Relaxed structures: I4/mmm Th2N2Te(102) on Pm-3m SrTiO3(100)

1 cell of Th2N2Te(102) on 4 of SrTiO3(100), with [010] along [010]; the film is strained by +1.1% and −4.7% in the plane and +1.3% along its normal. The learned potential PET-MAD placed the film on the substrate, for up to three pairs of terminations. DFT then relaxed up to 6 Å on each side of the interface, with the rest of the substrate held and the rest of the film rigid, and the same atoms of each slab alone.

The interface (22 N, 60 O, 20 Sr, 11 Te, 22 Th and 20 Ti atoms), relaxed in r2SCAN+rVV10:
155
Lattice="3.902 0 0 0 15.6079 0 0 0 51.2" pbc="T T F"
O 1.948 1.948 6.748
O 1.948 5.85 6.748
O 1.948 9.752 6.748
O 1.948 13.654 6.748
Sr 0.004 0.002 6.956
Sr 0.004 3.904 6.956
Sr 0.004 7.806 6.956
Sr 0.004 11.708 6.956
Ti 1.952 1.952 8.648
Ti 1.952 5.854 8.648
Ti 1.952 9.756 8.648
Ti 1.952 13.658 8.648
O 3.901 1.949 8.694
O 1.95 3.9 8.693
O 3.901 5.851 8.694
O 1.95 7.802 8.693
O 3.901 9.753 8.694
O 1.95 11.704 8.693
O 3.901 13.655 8.694
O 1.95 15.606 8.693
Sr 0.002 0.001 10.702
O 1.95 1.949 10.659
Sr 0.002 3.903 10.702
O 1.95 5.851 10.659
Sr 0.002 7.805 10.702
O 1.95 9.753 10.659
Sr 0.002 11.707 10.702
O 1.95 13.655 10.659
O 1.951 0 12.594
O 0 1.951 12.594
Ti 1.951 1.951 12.594
O 1.951 3.902 12.594
O 0 5.853 12.594
Ti 1.951 5.853 12.594
O 1.951 7.804 12.594
O 0 9.755 12.594
Ti 1.951 9.755 12.594
O 1.951 11.706 12.594
O 0 13.657 12.594
Ti 1.951 13.657 12.594
Sr 0 0 14.545
O 1.951 1.951 14.545
Sr 0 3.902 14.545
O 1.951 5.853 14.545
Sr 0 7.804 14.545
O 1.951 9.755 14.545
Sr 0 11.706 14.545
O 1.951 13.657 14.545
O 1.951 0 16.496
O 0 1.951 16.496
Ti 1.951 1.951 16.496
O 1.951 3.902 16.496
O 0 5.853 16.496
Ti 1.951 5.853 16.496
O 1.951 7.804 16.496
O 0 9.755 16.496
Ti 1.951 9.755 16.496
O 1.951 11.706 16.496
O 0 13.657 16.496
Ti 1.951 13.657 16.496
Sr 0 0 18.447
O 1.951 1.951 18.447
Sr 0 3.902 18.447
O 1.951 5.853 18.447
Sr 0 7.804 18.447
O 1.951 9.755 18.447
Sr 0 11.706 18.447
O 1.951 13.657 18.447
Ti 1.935 9.76 20.344
O 1.958 11.711 20.314
O 0.01 1.941 20.374
Ti 1.93 1.926 20.369
O 1.957 3.899 20.382
Ti 1.947 5.84 20.433
O 0.004 5.877 20.37
O 1.956 7.855 20.437
O 0.004 9.776 20.406
Ti 1.944 13.631 20.434
O 0.005 13.654 20.437
O 1.959 15.588 20.446
O 1.965 1.983 22.312
Sr 3.899 3.946 22.291
O 1.958 5.866 22.311
Sr 3.887 7.777 22.341
O 1.956 9.972 22.346
Sr 3.883 11.736 22.339
O 1.955 13.479 22.416
Sr 0.002 15.466 22.429
Ti 1.954 1.839 24.149
Ti 1.853 9.794 24.148
O 1.963 0.011 24.167
O 0.013 5.817 24.192
O 1.981 7.914 24.182
O 0.029 9.806 24.186
O 0.013 2.08 24.3
O 1.964 3.879 24.313
Ti 1.962 6.1 24.423
Ti 1.963 13.527 24.541
O 0.015 13.765 24.523
O 1.988 11.632 24.746
Th 0.013 4.169 25.87
N 1.964 5.616 26.239
N 1.966 13.736 26.445
Te 1.966 1.752 27.035
Th 0.015 14.651 27.033
Th 1.97 11.546 27.614
N 0.015 4.742 28.153
Te 0.025 8.787 28.243
N 0.017 12.646 28.152
Th 1.966 5.848 28.634
Th 0.016 2.807 29.494
N 1.968 11.527 29.927
N 1.967 3.904 30.064
Te 1.969 15.369 30.069
Th 0.018 12.549 30.619
Th 1.968 9.473 31.163
N 0.018 2.678 31.764
Te 0.023 6.615 31.793
N 0.016 10.564 31.818
Th 1.967 3.694 32.424
Th 0.02 0.65 32.92
N 1.969 9.384 33.523
N 1.967 1.661 33.577
Te 1.974 13.32 33.552
Th 0.016 10.399 34.183
Th 1.971 7.356 34.679
N 0.018 0.481 35.282
Te 0.023 4.418 35.311
N 0.016 8.366 35.336
Th 1.967 1.497 35.942
Th 0.02 14.061 36.438
N 1.969 7.186 37.041
Te 1.974 11.123 37.07
N 1.967 15.072 37.095
Th 0.016 8.202 37.702
Th 1.971 5.158 38.198
Te 0.023 2.22 38.829
N 0.018 13.892 38.8
N 0.016 6.169 38.855
Th 1.965 14.969 39.438
Th 0.017 11.877 39.894
N 1.972 4.993 40.565
Te 1.981 8.969 40.583
N 1.969 12.884 40.581
Th 0.015 6.091 41.154
Th 1.973 2.967 41.849
Te 0.032 0.039 42.274
N 0.019 11.788 42.263
N 0.022 4.054 42.398
Th 1.966 12.834 42.848
Th 0.021 9.835 43.489
Te 1.989 6.921 44.071
N 1.97 10.795 44.07
N 1.974 3.242 44.24
Th 0.023 4.243 44.57

The strained slab of I4/mmm Th2N2Te(102) alone (22 N, 11 Te and 22 Th atoms), relaxed in r2SCAN+rVV10:
55
Lattice="3.902 0 0 0 15.6079 0 0 0 32" pbc="T T F"
Th 0.021 4.67 6.713
N 1.972 5.669 7.082
Te 1.972 1.983 7.255
N 1.972 13.693 7.25
Th 0.02 14.666 7.842
Th 1.972 11.663 8.456
N 0.022 4.832 8.908
Te 0.021 8.837 9.016
N 0.021 12.721 9.04
Th 1.973 5.927 9.452
Th 0.021 2.807 10.127
N 1.973 3.891 10.738
N 1.972 11.604 10.735
Te 1.972 15.502 10.707
Th 0.021 12.616 11.416
Th 1.972 9.514 11.856
N 0.022 2.694 12.456
Te 0.027 6.631 12.484
N 0.02 10.58 12.51
Th 1.971 3.71 13.116
Th 0.024 0.666 13.612
N 1.973 9.399 14.215
Te 1.978 13.336 14.243
N 1.971 1.677 14.269
Th 0.02 10.415 14.875
Th 1.975 7.372 15.371
N 0.022 0.497 15.974
Te 0.027 4.433 16.002
N 0.02 8.382 16.028
Th 1.971 1.513 16.634
Th 0.024 14.077 17.13
N 1.973 7.202 17.733
Te 1.978 11.139 17.761
N 1.971 15.088 17.787
Th 0.02 8.218 18.393
Th 1.975 5.174 18.889
Te 0.027 2.236 19.52
N 0.02 6.185 19.546
N 0.022 13.907 19.492
Th 1.969 14.985 20.129
Th 0.021 11.892 20.586
N 1.976 5.008 21.256
Te 1.985 8.984 21.275
N 1.973 12.899 21.272
Th 0.019 6.107 21.845
Th 1.977 2.983 22.541
Te 0.036 0.055 22.965
N 0.024 11.804 22.954
N 0.026 4.07 23.089
Th 1.97 12.85 23.54
Th 0.025 9.851 24.18
Te 1.993 6.937 24.763
N 1.974 10.811 24.762
N 1.978 3.257 24.931
Th 0.027 4.259 25.261

The interface (22 N, 60 O, 20 Sr, 11 Te, 22 Th and 20 Ti atoms), relaxed in r2SCAN+rVV10:
155
Lattice="3.902 0 0 0 15.6079 0 0 0 51.84" pbc="T T F"
O 1.989 0.034 6.743
O 0.046 1.979 6.749
O 1.989 3.936 6.743
O 0.046 5.881 6.749
O 1.989 7.838 6.743
O 0.046 9.783 6.749
O 1.989 11.74 6.743
O 0.046 13.685 6.749
Ti 1.89 1.905 6.837
Ti 1.89 5.807 6.837
Ti 1.89 9.709 6.837
Ti 1.89 13.611 6.837
Sr 3.867 3.886 8.577
Sr 3.867 7.788 8.577
Sr 3.867 11.69 8.577
Sr 3.867 15.592 8.577
O 1.97 1.957 8.677
O 1.97 5.859 8.677
O 1.97 9.761 8.677
O 1.97 13.663 8.677
O 1.979 0.001 10.628
Ti 1.908 1.948 10.645
O 0.022 1.952 10.627
O 1.979 3.902 10.628
Ti 1.908 5.85 10.645
O 0.022 5.854 10.627
O 1.979 7.804 10.628
O 0.022 9.755 10.627
Ti 1.908 9.752 10.645
O 1.979 11.706 10.628
O 0.022 13.658 10.627
Ti 1.908 13.654 10.645
Sr 0 0 12.567
O 1.951 1.951 12.567
Sr 0 3.902 12.567
O 1.951 5.853 12.567
Sr 0 7.804 12.567
O 1.951 9.755 12.567
Sr 0 11.706 12.567
O 1.951 13.657 12.567
O 1.951 0 14.518
O 0 1.951 14.518
Ti 1.951 1.951 14.518
O 1.951 3.902 14.518
O 0 5.853 14.518
Ti 1.951 5.853 14.518
O 1.951 7.804 14.518
O 0 9.755 14.518
Ti 1.951 9.755 14.518
O 1.951 11.706 14.518
O 0 13.657 14.518
Ti 1.951 13.657 14.518
Sr 0 0 16.469
O 1.951 1.951 16.469
Sr 0 3.902 16.469
O 1.951 5.853 16.469
Sr 0 7.804 16.469
O 1.951 9.755 16.469
Sr 0 11.706 16.469
O 1.951 13.657 16.469
O 1.951 0 18.42
O 0 1.951 18.42
Ti 1.951 1.951 18.42
O 1.951 3.902 18.42
O 0 5.853 18.42
Ti 1.951 5.853 18.42
O 1.951 7.804 18.42
O 0 9.755 18.42
Ti 1.951 9.755 18.42
O 1.951 11.706 18.42
O 0 13.657 18.42
Ti 1.951 13.657 18.42
Sr 3.9 3.948 20.31
O 1.952 5.837 20.319
Sr 3.901 7.843 20.317
O 1.952 9.784 20.349
O 1.953 1.897 20.378
Sr 3.901 11.664 20.355
O 1.952 13.675 20.417
Sr 3.9 15.584 20.355
O 1.953 3.902 22.241
O 0.001 5.897 22.233
O 1.953 7.811 22.236
O 0.003 1.949 22.337
Ti 1.943 1.99 22.307
Ti 1.948 5.92 22.298
O 0.001 9.736 22.322
Ti 1.948 9.742 22.401
O 1.952 11.698 22.352
O 0.002 13.649 22.386
Ti 1.947 13.619 22.407
O 1.952 15.605 22.438
Sr 3.901 4.099 23.999
Sr 3.899 15.564 24.077
O 1.952 5.873 24.167
Sr 3.899 7.771 24.16
Sr 3.901 11.669 24.171
O 1.955 2.111 24.313
O 1.952 9.628 24.271
O 1.952 13.552 24.424
Th 1.952 2.71 26.554
N 0.001 11.921 26.704
N 0.001 3.837 26.753
Th 1.952 12.966 27.223
Te 0.001 0.144 27.292
Th 0.001 10.016 28.203
Te 1.952 7.25 28.681
N 1.952 11.154 28.68
N 1.952 3.203 28.782
Th 0.001 4.28 29.185
Th 1.952 1.188 30.002
N 0.001 10.03 30.473
N 0.002 2.292 30.564
Te 0.001 13.878 30.572
Th 1.952 11.077 31.131
Th 0.001 7.963 31.677
N 1.953 1.149 32.264
Te 1.958 5.085 32.292
N 1.951 9.034 32.318
Th 0.001 2.165 32.924
Th 1.955 14.729 33.42
N 0.002 7.854 34.023
N 0 0.132 34.077
Te 0.007 11.79 34.052
Th 1.952 8.87 34.683
Th 0.004 5.826 35.179
Te 1.958 2.888 35.811
N 1.951 6.837 35.836
N 1.953 14.559 35.782
Th 0.001 15.575 36.442
Th 1.955 12.531 36.938
N 0.002 5.657 37.541
Te 0.007 9.593 37.57
N 0 13.542 37.595
Th 1.952 6.673 38.202
Th 0.004 3.629 38.698
Te 1.958 0.691 39.329
N 1.953 12.362 39.3
N 1.951 4.639 39.354
Th 3.9 13.44 39.938
Th 1.952 10.347 40.394
N 0.005 3.463 41.065
Te 0.014 7.439 41.083
N 0.002 11.354 41.081
Th 1.951 4.561 41.654
Th 0.006 1.438 42.349
N 1.955 10.259 42.763
Te 1.967 14.117 42.774
N 1.957 2.524 42.898
Th 3.901 11.304 43.348
Th 1.956 8.306 43.989
Te 0.022 5.392 44.571
N 0.003 9.266 44.57
N 0.007 1.712 44.74
Th 1.958 2.713 45.069
